Relaxed surfaces of KMg2V4Si8O24 (C2/m)

Miller indices refer to the conventional cell with roughly a = 5.2 Å, b = 9.0 Å, c = 19.6 Å, beta = 95.6°. A slab's termination, or an adsorbate's site, needn't be the most stable one. Unless it was free, the lattice is the bulk crystal's, which may come from another functional.

A (001) slab (2 K, 4 Mg, 48 O, 16 Si and 8 V atoms), relaxed in r2SCAN:
78
Lattice="5.291 0 0 0 9.0299 0 0 0 32.0416" pbc="T T F"
O 0.215 0 7.8
O 1.537 2.261 7.774
O 4.182 2.254 7.774
O 2.861 4.515 7.8
O 1.537 6.769 7.774
O 4.182 6.776 7.774
Si 0.217 1.521 8.316
Si 2.862 2.994 8.316
Si 2.862 6.036 8.316
Si 0.217 7.509 8.316
O 0.218 1.538 9.966
O 2.864 2.977 9.966
O 2.864 6.053 9.966
O 0.218 7.492 9.966
O 2.822 0 10.055
O 0.176 4.515 10.055
Mg 1.058 0 11.029
V 3.734 1.336 11.044
V 1.088 3.179 11.044
Mg 3.703 4.515 11.029
V 1.088 5.851 11.044
V 3.734 7.693 11.044
O 4.636 0 12.142
O 1.99 4.515 12.142
O 1.937 1.516 12.189
O 4.583 2.999 12.189
O 4.583 6.031 12.189
O 1.937 7.514 12.189
Si 1.937 1.514 13.786
Si 4.582 3.001 13.786
Si 4.582 6.028 13.786
Si 1.937 7.516 13.786
O 1.953 0 14.412
O 0.611 2.249 14.412
O 3.256 2.266 14.412
O 4.598 4.515 14.412
O 0.611 6.781 14.412
O 3.256 6.764 14.412
K 4.576 0 16.021
K 1.93 4.515 16.021
O 1.907 0 17.629
O 3.25 2.249 17.629
O 0.604 2.266 17.629
O 4.553 4.515 17.629
O 0.604 6.764 17.629
O 3.25 6.781 17.629
Si 1.923 1.514 18.255
Si 4.569 3.001 18.255
Si 4.569 6.028 18.255
Si 1.923 7.516 18.255
O 4.515 0 19.899
O 1.923 1.516 19.852
O 4.569 2.999 19.852
O 1.87 4.515 19.899
O 4.569 6.031 19.852
O 1.923 7.514 19.852
Mg 2.802 0 21.013
V 0.126 1.336 20.997
V 2.772 3.179 20.997
Mg 0.157 4.515 21.013
V 2.772 5.851 20.997
V 0.126 7.693 20.997
O 1.039 0 21.986
O 3.684 4.515 21.986
O 3.642 1.538 22.076
O 0.996 2.977 22.076
O 0.996 6.053 22.076
O 3.642 7.492 22.076
Si 3.643 1.521 23.726
Si 0.998 2.994 23.726
Si 0.998 6.036 23.726
Si 3.643 7.509 23.726
O 3.645 0 24.242
O 0.999 4.515 24.242
O 2.323 2.261 24.267
O 4.969 2.254 24.267
O 2.323 6.769 24.267
O 4.969 6.776 24.267
